Relaxed structures from a DFT study of SiHCl3 adsorbed on bare Si(100), with buckled dimers (p(2×2))

They can include metastable forms and reference structures, such as a clean host or a free molecule. Learned potentials proposed many of the starting structures, and made any amorphous part.

A slab (Cl3H17Si57), relaxed in r2SCAN+rVV10 with the first 32 atoms held:
77
Lattice="10.8715 0 0 0 10.8715 0 0 0 30" pbc="T T F"
H 0.814 0.797 5.007
H 6.227 0.815 5
H 1.92 1.904 5.007
H 7.338 1.927 5
H 3.515 3.532 5.007
H 8.969 3.509 5
H 4.622 4.638 5.007
H 10.08 4.62 5
H 6.25 6.233 5.007
H 0.791 6.251 5
H 7.356 7.339 5.007
H 1.903 7.362 5
H 3.533 8.945 5
H 8.951 8.968 5.007
H 4.644 10.056 5
H 10.057 10.074 5.007
Si 0 0 5.929
Si 5.436 0 5.929
Si 2.718 2.718 5.929
Si 8.154 2.718 5.929
Si 0 5.436 5.929
Si 5.436 5.436 5.929
Si 2.718 8.154 5.929
Si 8.154 8.154 5.929
Si 4.077 1.359 7.287
Si 9.513 1.359 7.287
Si 1.359 4.077 7.287
Si 6.795 4.077 7.287
Si 4.077 6.795 7.287
Si 9.513 6.795 7.287
Si 1.359 9.513 7.287
Si 6.795 9.513 7.287
Si 8.145 0.01 8.645
Si 5.483 2.671 8.643
Si 10.823 2.766 8.64
Si 2.709 5.446 8.645
Si 8.163 5.427 8.644
Si 0.048 8.107 8.644
Si 5.389 8.2 8.641
Si 2.726 10.863 8.644
Si 1.334 1.385 9.897
Si 4.101 4.056 9.902
Si 6.772 6.819 9.9
Si 9.538 9.492 9.902
Si 6.818 1.337 10.101
Si 9.49 4.1 10.1
Si 1.382 6.771 10.102
Si 4.053 9.532 10.098
Si 0.001 0.003 11.227
Si 2.716 2.722 11.221
Si 5.44 5.437 11.229
Si 8.153 8.156 11.225
Si 8.157 2.717 11.508
Si 0.005 5.429 11.509
Si 2.72 8.15 11.511
Si 5.431 10.87 11.503
Si 4.065 1.509 12.74
Si 9.677 1.373 12.764
Si 1.357 3.916 12.768
Si 6.641 4.066 12.764
Si 4.231 6.793 12.765
Si 9.51 6.937 12.753
Si 6.788 9.364 12.756
Si 1.208 9.515 12.75
Si 2.03 0.682 13.537
Si 3.418 4.73 13.49
Si 7.452 6.126 13.489
Si 8.844 10.191 13.473
Si 4.982 3.148 14.211
Si 5.889 7.705 14.213
Si 10.405 8.615 14.186
Si 0.443 2.277 14.254
Cl 3.358 10.558 16.052
Cl 2.527 7.336 16.238
Si 2.264 9.159 17.091
H 0.853 9.546 17.059
Cl 2.959 9.119 18.993

A slab (Cl3H17Si57), relaxed in r2SCAN+rVV10 with the first 32 atoms held:
77
Lattice="10.8715 0 0 0 10.8715 0 0 0 30" pbc="T T F"
H 0.814 0.797 5.007
H 6.227 0.815 5
H 1.92 1.904 5.007
H 7.338 1.927 5
H 3.515 3.532 5.007
H 8.969 3.509 5
H 4.622 4.638 5.007
H 10.08 4.62 5
H 6.25 6.233 5.007
H 0.791 6.251 5
H 7.356 7.339 5.007
H 1.903 7.362 5
H 3.533 8.945 5
H 8.951 8.968 5.007
H 4.644 10.056 5
H 10.057 10.074 5.007
Si 0 0 5.929
Si 5.436 0 5.929
Si 2.718 2.718 5.929
Si 8.154 2.718 5.929
Si 0 5.436 5.929
Si 5.436 5.436 5.929
Si 2.718 8.154 5.929
Si 8.154 8.154 5.929
Si 4.077 1.359 7.287
Si 9.513 1.359 7.287
Si 1.359 4.077 7.287
Si 6.795 4.077 7.287
Si 4.077 6.795 7.287
Si 9.513 6.795 7.287
Si 1.359 9.513 7.287
Si 6.795 9.513 7.287
Si 8.145 0.011 8.644
Si 5.484 2.669 8.641
Si 10.825 2.765 8.643
Si 2.71 5.444 8.645
Si 8.164 5.427 8.644
Si 0.047 8.106 8.642
Si 5.388 8.201 8.642
Si 2.726 10.862 8.645
Si 1.337 1.383 9.903
Si 4.104 4.052 9.9
Si 6.773 6.819 9.898
Si 9.537 9.492 9.898
Si 6.818 1.336 10.101
Si 9.491 4.099 10.1
Si 1.38 6.77 10.1
Si 4.053 9.534 10.1
Si 2.719 2.718 11.228
Si 5.442 5.435 11.223
Si 8.155 8.158 11.222
Si 0.002 10.868 11.228
Si 5.434 0 11.507
Si 8.153 2.72 11.509
Si 0 5.434 11.509
Si 2.719 8.147 11.507
Si 9.664 1.361 12.758
Si 4.086 1.515 12.762
Si 1.359 3.924 12.76
Si 6.641 4.073 12.765
Si 4.23 6.785 12.751
Si 9.507 6.945 12.752
Si 6.782 9.355 12.759
Si 1.213 9.506 12.76
Si 2.029 0.694 13.483
Si 3.413 4.733 13.504
Si 7.451 6.135 13.493
Si 8.838 10.177 13.482
Si 0.459 2.26 14.209
Si 4.995 3.16 14.236
Si 5.871 7.702 14.221
Si 10.412 8.605 14.2
Cl 2.155 6.361 16.032
Cl 9.869 5.26 16.157
Si 0.454 6.261 17.165
H 0.015 7.621 17.479
Cl 0.88 5.246 18.868

A slab (Cl3H17Si57), relaxed in r2SCAN+rVV10 with the first 32 atoms held:
77
Lattice="10.8715 0 0 0 10.8715 0 0 0 30" pbc="T T F"
H 0.814 0.797 5.007
H 6.227 0.815 5
H 1.92 1.904 5.007
H 7.338 1.927 5
H 3.515 3.532 5.007
H 8.969 3.509 5
H 4.622 4.638 5.007
H 10.08 4.62 5
H 6.25 6.233 5.007
H 0.791 6.251 5
H 7.356 7.339 5.007
H 1.903 7.362 5
H 3.533 8.945 5
H 8.951 8.968 5.007
H 4.644 10.056 5
H 10.057 10.074 5.007
Si 0 0 5.929
Si 5.436 0 5.929
Si 2.718 2.718 5.929
Si 8.154 2.718 5.929
Si 0 5.436 5.929
Si 5.436 5.436 5.929
Si 2.718 8.154 5.929
Si 8.154 8.154 5.929
Si 4.077 1.359 7.287
Si 9.513 1.359 7.287
Si 1.359 4.077 7.287
Si 6.795 4.077 7.287
Si 4.077 6.795 7.287
Si 9.513 6.795 7.287
Si 1.359 9.513 7.287
Si 6.795 9.513 7.287
Si 8.142 0.009 8.643
Si 5.483 2.67 8.642
Si 10.824 2.768 8.641
Si 2.709 5.443 8.646
Si 8.165 5.428 8.644
Si 0.047 8.106 8.643
Si 5.39 8.201 8.643
Si 2.727 10.864 8.645
Si 1.335 1.387 9.899
Si 4.101 4.05 9.902
Si 6.777 6.82 9.9
Si 9.531 9.489 9.897
Si 6.816 1.335 10.101
Si 9.492 4.102 10.101
Si 1.382 6.771 10.101
Si 4.054 9.534 10.099
Si 10.865 0.002 11.214
Si 2.717 2.718 11.233
Si 5.441 5.437 11.22
Si 8.156 8.154 11.234
Si 5.431 0 11.509
Si 8.154 2.72 11.504
Si 0.004 5.434 11.513
Si 2.719 8.152 11.506
Si 4.229 6.786 12.748
Si 1.205 9.523 12.737
Si 9.667 1.366 12.754
Si 4.078 1.511 12.767
Si 1.355 3.92 12.772
Si 6.643 4.074 12.757
Si 9.521 6.946 12.769
Si 6.783 9.358 12.765
Si 2.019 0.697 13.502
Si 3.419 4.728 13.491
Si 7.459 6.13 13.489
Si 8.841 10.184 13.479
Si 0.439 2.27 14.236
Si 4.996 3.161 14.227
Si 5.88 7.691 14.213
Si 10.424 8.626 14.201
Cl 2.207 6.59 16.098
Cl 3.118 9.815 16.064
Si 2.247 8.327 17.164
H 0.882 8.719 17.52
Cl 3.364 8.038 18.831

A slab (Cl3H17Si57), relaxed in r2SCAN+rVV10 with the first 32 atoms held:
77
Lattice="10.8715 0 0 0 10.8715 0 0 0 30" pbc="T T F"
H 0.814 0.797 5.007
H 6.227 0.815 5
H 1.92 1.904 5.007
H 7.338 1.927 5
H 3.515 3.532 5.007
H 8.969 3.509 5
H 4.622 4.638 5.007
H 10.08 4.62 5
H 6.25 6.233 5.007
H 0.791 6.251 5
H 7.356 7.339 5.007
H 1.903 7.362 5
H 3.533 8.945 5
H 8.951 8.968 5.007
H 4.644 10.056 5
H 10.057 10.074 5.007
Si 0 0 5.929
Si 5.436 0 5.929
Si 2.718 2.718 5.929
Si 8.154 2.718 5.929
Si 0 5.436 5.929
Si 5.436 5.436 5.929
Si 2.718 8.154 5.929
Si 8.154 8.154 5.929
Si 4.077 1.359 7.287
Si 9.513 1.359 7.287
Si 1.359 4.077 7.287
Si 6.795 4.077 7.287
Si 4.077 6.795 7.287
Si 9.513 6.795 7.287
Si 1.359 9.513 7.287
Si 6.795 9.513 7.287
Si 8.143 0.009 8.644
Si 5.483 2.671 8.644
Si 10.824 2.767 8.64
Si 2.71 5.444 8.645
Si 8.163 5.426 8.644
Si 0.048 8.106 8.643
Si 5.39 8.202 8.642
Si 2.727 10.863 8.645
Si 1.333 1.384 9.898
Si 4.099 4.052 9.904
Si 6.771 6.817 9.898
Si 9.532 9.487 9.9
Si 6.818 1.335 10.102
Si 9.491 4.099 10.1
Si 1.384 6.772 10.101
Si 4.058 9.537 10.099
Si 10.865 0.002 11.219
Si 2.716 2.716 11.229
Si 5.435 5.438 11.226
Si 8.153 8.148 11.227
Si 8.159 2.714 11.508
Si 0.003 5.432 11.508
Si 2.721 8.158 11.505
Si 5.439 10.87 11.513
Si 1.209 9.525 12.74
Si 9.671 1.36 12.766
Si 4.078 1.512 12.758
Si 1.349 3.915 12.766
Si 6.651 4.077 12.754
Si 4.228 6.801 12.759
Si 9.527 6.948 12.76
Si 6.798 9.357 12.763
Si 2.029 0.699 13.515
Si 3.405 4.743 13.476
Si 7.47 6.132 13.485
Si 8.859 10.17 13.49
Si 0.44 2.274 14.248
Si 4.978 3.184 14.197
Si 5.894 7.695 14.213
Si 10.442 8.606 14.212
Cl 3.18 9.967 15.991
Cl 6.333 0.204 16.167
Si 4.614 10.777 17.207
Cl 3.932 1.667 17.931
H 4.864 9.835 18.302

A slab (Cl3H17Si57), relaxed in r2SCAN+rVV10 with the first 32 atoms held:
77
Lattice="10.8715 0 0 0 10.8715 0 0 0 30" pbc="T T F"
H 0.814 0.797 5.007
H 6.227 0.815 5
H 1.92 1.904 5.007
H 7.338 1.927 5
H 3.515 3.532 5.007
H 8.969 3.509 5
H 4.622 4.638 5.007
H 10.08 4.62 5
H 6.25 6.233 5.007
H 0.791 6.251 5
H 7.356 7.339 5.007
H 1.903 7.362 5
H 3.533 8.945 5
H 8.951 8.968 5.007
H 4.644 10.056 5
H 10.057 10.074 5.007
Si 0 0 5.929
Si 5.436 0 5.929
Si 2.718 2.718 5.929
Si 8.154 2.718 5.929
Si 0 5.436 5.929
Si 5.436 5.436 5.929
Si 2.718 8.154 5.929
Si 8.154 8.154 5.929
Si 4.077 1.359 7.287
Si 9.513 1.359 7.287
Si 1.359 4.077 7.287
Si 6.795 4.077 7.287
Si 4.077 6.795 7.287
Si 9.513 6.795 7.287
Si 1.359 9.513 7.287
Si 6.795 9.513 7.287
Si 8.143 0.01 8.646
Si 5.478 2.678 8.643
Si 10.827 2.763 8.643
Si 2.707 5.447 8.644
Si 8.175 5.417 8.641
Si 0.036 8.113 8.644
Si 5.393 8.197 8.639
Si 2.724 10.867 8.647
Si 1.335 1.388 9.911
Si 4.096 4.06 9.907
Si 6.783 6.811 9.884
Si 9.527 9.493 9.915
Si 6.82 1.347 10.093
Si 9.499 4.092 10.109
Si 1.367 6.77 10.092
Si 4.059 9.533 10.092
Si 0.002 -0.001 11.239
Si 2.721 2.724 11.242
Si 5.474 5.414 11.205
Si 8.167 8.121 11.222
Si 5.426 0.018 11.491
Si 8.155 2.713 11.516
Si 0.005 5.435 11.521
Si 2.7 8.162 11.483
Si 6.661 4.101 12.749
Si 4.17 6.733 12.68
Si 6.847 9.427 12.711
Si 9.674 1.367 12.779
Si 4.08 1.514 12.767
Si 1.359 3.924 12.787
Si 9.479 6.92 12.756
Si 1.214 9.513 12.766
Si 2.03 0.694 13.507
Si 3.436 4.683 13.521
Si 8.916 10.162 13.503
Si 7.686 5.89 13.897
Si 5.984 7.593 13.906
Si 0.455 2.267 14.238
Si 5.038 3.14 14.218
Si 10.444 8.56 14.2
Cl 8.158 5.407 15.866
Cl 4.107 9.89 15.886
Si 5.181 8.128 16.026
Cl 3.908 6.631 16.634
H 6.178 8.328 17.097
